Relaxed structures from a DFT study of one V atom on free-standing monolayer h-BN with a single N vacancy

They can include metastable forms and reference structures, such as a clean host or a free molecule. Learned potentials proposed many of the starting structures, and made any amorphous part.

A slab (B36N35V), relaxed in r2SCAN+rVV10:
72
Lattice="14.9964 0 0 -7.4982 12.9873 0 0 0 14" pbc="T T F"
N 7.498 0 5.906
B 6.252 0.727 5.946
B 8.746 0.722 5.92
N 6.26 2.17 5.947
N 8.757 2.165 5.947
B 7.508 2.891 5.943
N 5.009 4.338 5.946
B 3.755 5.053 5.944
B 6.257 5.058 5.943
N 3.748 6.494 5.904
N 6.253 6.502 5.946
B 2.492 7.207 5.907
B 4.997 7.214 5.919
N 2.487 8.65 5.883
N -0.012 8.652 5.931
N 4.989 8.656 5.928
B 1.236 9.373 5.895
B 3.734 9.368 5.904
N 1.235 10.817 5.885
N 3.727 10.811 5.926
B -0.012 11.543 5.909
B 2.482 11.538 5.905
N 2.492 12.982 5.929
N 5.007 0.006 6.008
B 11.236 0.712 6.028
B 5.012 2.894 5.991
B 10.008 2.883 6.006
N 2.508 4.335 6.006
N 7.507 4.335 5.957
N 10.005 4.327 6.022
B 1.251 5.04 6.023
B 8.755 5.056 5.996
N -1.254 6.483 6.017
N 1.243 6.485 5.953
N 8.749 6.502 6.022
N 11.245 6.493 6.049
B -2.503 7.214 6.028
B -0.007 7.207 5.966
B 7.5 7.227 6.006
N -2.511 8.661 6.018
B -1.261 9.379 5.967
B 6.234 9.376 6.027
N -1.262 10.823 5.954
B -2.508 11.552 6.025
B 3.769 0.735 6.147
N 3.772 2.179 6.105
N 11.257 2.153 6.065
B 2.52 2.898 6.146
B 12.52 2.855 6.137
N 0.005 4.309 6.109
N 12.508 4.307 6.094
B -1.243 5.035 6.072
B 11.256 5.043 6.053
B 9.995 7.228 6.053
N 7.492 8.674 6.065
N 9.983 8.68 6.094
B -3.76 9.395 6.073
B 8.732 9.416 6.138
N -3.765 10.839 6.111
N 6.214 10.815 6.128
B 4.962 11.524 6.057
N 4.975 12.963 6.128
N 13.775 2.112 6.273
B 0.03 2.865 6.272
N 8.715 10.875 6.274
B -5.003 11.582 6.274
N 2.542 0.027 6.384
B 13.704 0.654 6.433
N 1.294 2.19 6.382
B 7.417 11.542 6.433
B 1.388 0.803 6.841
V 7.439 12.954 8.117

A slab (B36N35V, net moment 2 μB), relaxed in r2SCAN+rVV10:
72
Lattice="14.9964 0 0 -7.4982 12.9873 0 0 0 14" pbc="T T F"
B 6.232 0.711 5.918
B 8.725 0.716 5.949
N 6.22 2.155 5.944
B 7.47 2.881 5.943
B 8.721 5.048 5.944
B 11.223 5.043 5.949
N 8.725 6.492 5.946
N 11.229 6.484 5.908
B -2.511 7.196 5.911
B 9.981 7.204 5.919
N -2.506 8.64 5.885
N -0.007 8.642 5.933
N 9.988 8.646 5.927
B -3.753 9.358 5.904
B -1.256 9.363 5.896
N -3.746 10.801 5.923
N -1.254 10.807 5.884
B -2.501 11.528 5.903
B -0.007 11.533 5.91
N -2.511 12.971 5.924
N -0.018 12.977 5.907
B 3.741 0.702 6.022
N 8.717 2.16 5.95
B 4.969 2.873 6.001
B 9.965 2.884 5.997
N 4.972 4.317 6.017
N 7.47 4.325 5.956
N 9.968 4.328 5.95
N 12.469 4.324 6.013
B -1.27 5.03 6.028
B 3.721 5.033 6.048
B 6.222 5.046 5.992
N -1.262 6.474 5.957
N 1.235 6.473 6.017
N 3.732 6.483 6.045
N 6.228 6.492 6.018
B -0.013 7.197 5.968
B 2.484 7.204 6.027
B 4.983 7.218 6.05
B 7.477 7.217 6.003
N 2.492 8.651 6.019
B 1.242 9.369 5.969
B 8.743 9.366 6.025
N 1.242 10.813 5.957
B 2.489 11.542 6.029
N 2.472 12.984 6.014
N 3.72 2.143 6.059
N 11.205 2.169 6.113
B 2.458 2.845 6.134
N -0.025 4.299 6.112
N 2.47 4.297 6.09
B 1.224 5.025 6.072
N 4.994 8.67 6.092
N 7.485 8.664 6.062
B 3.741 9.385 6.074
B 6.246 9.406 6.136
N -6.234 10.806 6.124
N 3.745 10.829 6.114
B -4.982 11.514 6.053
N -4.994 12.953 6.122
B 11.209 0.725 6.154
B 12.457 2.888 6.153
N 1.202 2.101 6.272
B -0.049 2.855 6.275
N 6.262 10.865 6.273
B 4.984 11.572 6.276
N 12.435 0.017 6.389
B 1.274 0.644 6.43
N 13.684 2.179 6.388
B 7.56 11.533 6.429
B 13.59 0.792 6.845
V -7.454 12.943 8.116

A slab (B36N35V), relaxed in r2SCAN+rVV10:
72
Lattice="14.9964 0 0 -7.4982 12.9873 0 0 0 14" pbc="T T F"
V 0.004 0.073 5.882
B 7.497 11.383 7.151
B 1.21 0.794 7.568
B 13.785 0.792 7.569
N 6.248 10.771 7.606
N 8.745 10.772 7.611
N 2.436 0.002 7.726
N 12.558 0.001 7.723
B -5.035 11.529 7.724
B 5.031 11.528 7.718
B 6.248 9.355 7.841
B 8.745 9.355 7.846
N 4.972 0.001 7.902
N 7.497 0.001 7.943
N 10.022 0.001 7.898
B 3.708 0.717 7.86
B 6.235 0.717 7.94
B 8.759 0.717 7.939
B 11.286 0.717 7.858
N -1.241 2.197 7.877
N 1.239 2.198 7.876
N 3.732 2.162 7.932
N 11.262 2.161 7.934
B -0.001 2.928 7.948
N 7.497 8.63 7.884
N -3.772 10.828 7.887
N 3.768 10.827 7.878
B -2.519 11.546 7.923
B 2.515 11.545 7.917
N 6.241 2.158 7.971
N 8.753 2.158 7.972
B 2.496 2.9 7.972
B 4.989 2.878 7.988
B 7.497 2.876 7.997
B 10.005 2.878 7.991
B 12.499 2.899 7.976
N 4.993 4.321 8.045
N 7.497 4.317 8.035
B 6.246 5.039 8.047
N 6.245 6.48 8.042
N 8.748 6.48 8.046
B 4.999 7.209 8.043
B 7.497 7.199 7.998
N 4.998 8.647 7.98
N 9.996 8.647 7.988
N -2.507 8.668 8.044
N 2.503 8.668 8.036
B -3.761 9.383 7.972
B -1.256 9.389 8.029
B 1.253 9.389 8.025
B 3.758 9.383 7.963
N -1.259 10.831 7.977
N 1.256 10.831 7.972
B -0.002 11.547 7.964
N -2.499 4.338 8.076
N 2.496 4.338 8.07
N 10.001 4.32 8.051
N -0.001 4.354 8.079
B 8.748 5.039 8.051
B -1.254 5.069 8.099
B 1.252 5.069 8.096
B 3.748 5.053 8.074
B 11.246 5.052 8.081
N -3.75 6.494 8.094
N -1.253 6.509 8.118
N 1.25 6.509 8.113
N 3.747 6.494 8.085
B -2.506 7.226 8.091
B -0.001 7.23 8.103
B 2.503 7.226 8.084
B 9.995 7.209 8.05
N -0.002 8.671 8.063

A slab (B36N35V, net moment 2 μB), relaxed in r2SCAN+rVV10:
72
Lattice="14.9964 0 0 -7.4982 12.9873 0 0 0 14" pbc="T T F"
V -0.018 0.061 5.884
B 7.48 11.374 7.155
B 1.194 0.782 7.57
B 13.767 0.782 7.57
N 6.232 10.762 7.612
N 8.729 10.762 7.611
B -5.051 11.518 7.724
B 5.015 11.518 7.725
N -5.078 12.979 7.727
N 5.042 12.979 7.728
B 6.232 9.345 7.846
B 8.729 9.345 7.846
B 3.692 0.707 7.864
B 6.218 0.707 7.949
B 8.742 0.707 7.949
B 11.269 0.707 7.864
N -1.258 2.187 7.876
N 1.222 2.187 7.876
N 3.716 2.151 7.938
N 11.245 2.151 7.938
B -0.018 2.917 7.947
N 7.48 8.62 7.886
N -3.788 10.817 7.887
N 3.752 10.817 7.887
B -2.535 11.535 7.926
B 2.499 11.535 7.926
N -2.543 12.978 7.907
N 2.507 12.978 7.907
N 6.225 2.148 7.98
N 8.736 2.148 7.98
B 2.478 2.889 7.976
B 4.973 2.868 7.996
B 7.48 2.866 8.005
B 9.988 2.868 7.996
B 12.482 2.889 7.976
N 7.48 4.307 8.042
N 6.229 6.47 8.048
N 8.732 6.47 8.048
B 4.983 7.199 8.05
B 7.48 7.189 8.002
B 9.978 7.199 8.049
N 4.981 8.637 7.986
N 9.979 8.637 7.986
N -2.523 8.658 8.043
N 2.487 8.658 8.043
B -3.778 9.373 7.971
B -1.272 9.379 8.031
B 1.236 9.379 8.031
B 3.742 9.373 7.971
N -1.276 10.821 7.981
N 1.24 10.821 7.981
B -0.018 11.537 7.972
N -0.018 12.978 7.953
N -0.018 4.344 8.078
N 2.48 4.328 8.074
N 4.976 4.31 8.054
N 9.984 4.31 8.053
N 12.481 4.328 8.074
B 3.732 5.042 8.081
B 6.229 5.029 8.054
B 8.732 5.029 8.054
B 11.229 5.042 8.08
B -1.271 5.059 8.097
B 1.235 5.059 8.097
N -1.269 6.498 8.116
N 1.233 6.498 8.116
N 3.731 6.484 8.092
N 11.23 6.484 8.092
B -2.522 7.215 8.089
B -0.018 7.219 8.104
B 2.486 7.215 8.089
N -0.018 8.661 8.066

A slab (B36N35V), relaxed in r2SCAN+rVV10:
72
Lattice="14.9964 0 0 -7.4982 12.9873 0 0 0 14" pbc="T T F"
N 1.255 2.244 5.864
B 0.022 2.947 5.9
N -0.011 4.379 5.958
B -1.26 5.078 6.04
B 13.69 0.679 6.111
N -1.23 2.152 6.077
B 12.495 2.893 6.134
N -2.503 4.335 6.094
N 2.501 4.354 6.146
B 1.254 5.079 6.056
B 11.238 5.058 6.14
N -1.257 6.516 6.081
N 1.251 6.519 6.125
N 11.239 6.502 6.127
B -2.508 7.228 6.112
B -0.002 7.234 6.123
N -2.503 8.668 6.145
B 11.221 0.729 6.197
N 11.244 2.173 6.181
B 2.482 2.898 6.157
B 9.986 2.897 6.229
N 9.988 4.338 6.208
N 8.738 6.504 6.239
B 2.5 7.236 6.236
B 9.987 7.224 6.177
N -0.003 8.676 6.189
N 9.989 8.668 6.177
B -3.753 9.378 6.184
B -1.254 9.392 6.205
N 4.964 12.98 6.167
N 9.978 0.013 6.276
B 8.728 0.734 6.311
N 8.734 2.176 6.299
N 4.982 4.332 6.342
N 7.485 4.338 6.323
B 3.743 5.071 6.266
B 6.233 5.059 6.337
B 8.735 5.061 6.256
N 3.749 6.517 6.285
N 6.241 6.506 6.339
B 4.999 7.242 6.346
B 7.489 7.231 6.31
N 2.499 8.677 6.296
B 1.248 9.395 6.262
B 8.739 9.394 6.273
N -3.741 10.817 6.29
N -1.255 10.834 6.299
N 1.246 10.837 6.299
B -0.006 11.556 6.32
B 2.497 11.556 6.313
N 7.479 0.012 6.356
B 6.227 0.73 6.427
N 6.226 2.172 6.428
B 4.967 2.885 6.416
B 7.48 2.896 6.351
N 5.006 8.688 6.402
N 7.494 8.676 6.352
B 3.75 9.395 6.373
N -6.246 10.835 6.367
N 3.75 10.837 6.376
B -2.502 11.548 6.38
B 5.007 11.548 6.396
N 4.974 0.003 6.507
N 3.706 2.152 6.465
B 6.26 9.424 6.457
B -4.983 11.49 6.486
N 6.275 10.876 6.581
B 3.724 0.719 6.664
B 7.546 11.635 6.68
V 0.525 0.879 6.945
N -4.984 12.886 6.981
B -5.899 12.806 8.136

A slab (B36N35V, net moment 2 μB), relaxed in r2SCAN+rVV10:
72
Lattice="14.9964 0 0 -7.4982 12.9873 0 0 0 14" pbc="T T F"
V 0.915 0.527 6.248
N 7.506 4.335 6.54
N 10.005 4.339 6.525
B 8.755 5.056 6.524
B 11.251 5.066 6.512
N -3.735 6.503 6.483
N -1.235 6.519 6.517
N 8.759 6.496 6.528
B -2.484 7.225 6.5
B 0.019 7.235 6.546
B 10.012 7.212 6.515
N -2.471 8.66 6.52
B -1.223 9.387 6.549
N 5.03 0 6.598
N 7.52 0.009 6.596
B 3.78 0.717 6.611
B 6.273 0.728 6.584
B 8.766 0.732 6.625
N 3.751 2.167 6.591
N 6.257 2.171 6.568
N 8.756 2.174 6.588
B 2.51 2.917 6.607
B 5.005 2.89 6.575
B 7.506 2.893 6.56
B 10.003 2.898 6.597
N 5.008 4.335 6.567
N -2.497 4.357 6.553
N -0.001 4.386 6.63
N 2.514 4.357 6.593
B -1.25 5.087 6.566
B 1.263 5.082 6.593
B 3.766 5.07 6.582
B 6.258 5.056 6.561
N 1.27 6.519 6.566
N 3.767 6.51 6.595
N 6.26 6.498 6.59
B 2.521 7.237 6.597
B 5.016 7.227 6.626
B 7.511 7.215 6.6
N -4.975 8.648 6.56
N 0.026 8.674 6.557
N 2.525 8.677 6.636
B -3.719 9.363 6.573
B 1.276 9.396 6.612
N -3.701 10.795 6.638
N -1.218 10.828 6.57
N 1.278 10.836 6.636
B -2.466 11.541 6.599
B 0.029 11.553 6.599
N 10.012 0.013 6.701
N 11.25 2.184 6.695
N 1.229 2.27 6.652
B 12.484 2.925 6.689
B -0.02 2.961 6.75
N 5.017 8.665 6.704
N 7.516 8.652 6.701
B 3.774 9.398 6.718
B 8.775 9.35 6.696
B 2.527 11.558 6.717
N -4.919 12.918 6.659
B 11.255 0.737 6.793
B 6.265 9.38 6.798
N 3.778 10.84 6.799
B -4.945 11.491 6.758
N -1.266 2.228 6.861
N -6.203 10.778 6.869
N 12.49 0.029 6.997
N 6.269 10.804 7.002
B 5.027 11.562 6.963
B 13.697 0.819 7.227
B 7.556 11.454 7.233
B -0.001 0.002 7.752

A slab (B36N35V), relaxed in r2SCAN+rVV10:
72
Lattice="14.9964 0 0 -7.4982 12.9873 0 0 0 14" pbc="T T F"
V -7.435 12.963 5.883
B 13.607 0.811 7.154
N 12.452 0.037 7.609
B 1.291 0.664 7.569
N 13.7 2.199 7.609
B 7.577 11.552 7.57
N 1.219 2.121 7.727
B -0.032 2.875 7.723
N 6.279 10.885 7.727
B 5 11.592 7.723
B 11.225 0.745 7.844
B 12.474 2.908 7.844
N 3.737 2.163 7.938
N 11.221 2.189 7.885
B 2.474 2.865 7.864
N -0.008 4.319 7.886
N 2.486 4.317 7.907
B 1.24 5.045 7.925
B 3.737 5.053 7.948
B 4.999 7.238 7.948
N 5.011 8.69 7.907
N 7.501 8.684 7.938
B 3.757 9.405 7.925
B 6.262 9.426 7.864
N -6.217 10.826 7.877
N 3.762 10.849 7.886
B -4.965 11.534 7.948
N -4.977 12.973 7.877
N 9.987 0.016 7.985
B 3.758 0.723 7.976
B 8.742 0.736 8.049
N 8.734 2.18 8.047
B 4.986 2.893 7.996
B 9.982 2.905 8.001
N 4.989 4.338 7.98
N 7.486 4.345 8.042
N 9.985 4.348 8.048
N 12.486 4.345 7.985
B -1.254 5.05 7.97
B 6.238 5.066 8.005
B 11.239 5.063 8.05
N -1.246 6.495 8.043
N 1.251 6.493 7.98
N 3.748 6.503 7.952
N 6.244 6.512 7.98
B 0.004 7.217 8.031
B 2.5 7.224 7.971
B 7.494 7.237 7.996
N 2.509 8.671 7.98
B 1.258 9.389 8.031
B 8.759 9.386 7.976
N 1.259 10.833 8.042
B 2.506 11.562 7.97
N 5.004 0.004 8.075
N 7.497 0.01 8.092
B 6.249 0.732 8.081
N 6.237 2.175 8.053
B 7.486 2.901 8.054
B 8.737 5.068 8.055
N -3.751 6.504 8.092
N 8.741 6.513 8.054
B -2.495 7.216 8.09
B 9.997 7.224 8.081
N -4.992 8.666 8.075
N -2.489 8.66 8.117
N 0.009 8.662 8.067
B -3.737 9.378 8.098
B -1.239 9.383 8.105
N -3.729 10.821 8.079
N -1.238 10.827 8.116
B -2.484 11.548 8.098
B 0.009 11.553 8.089
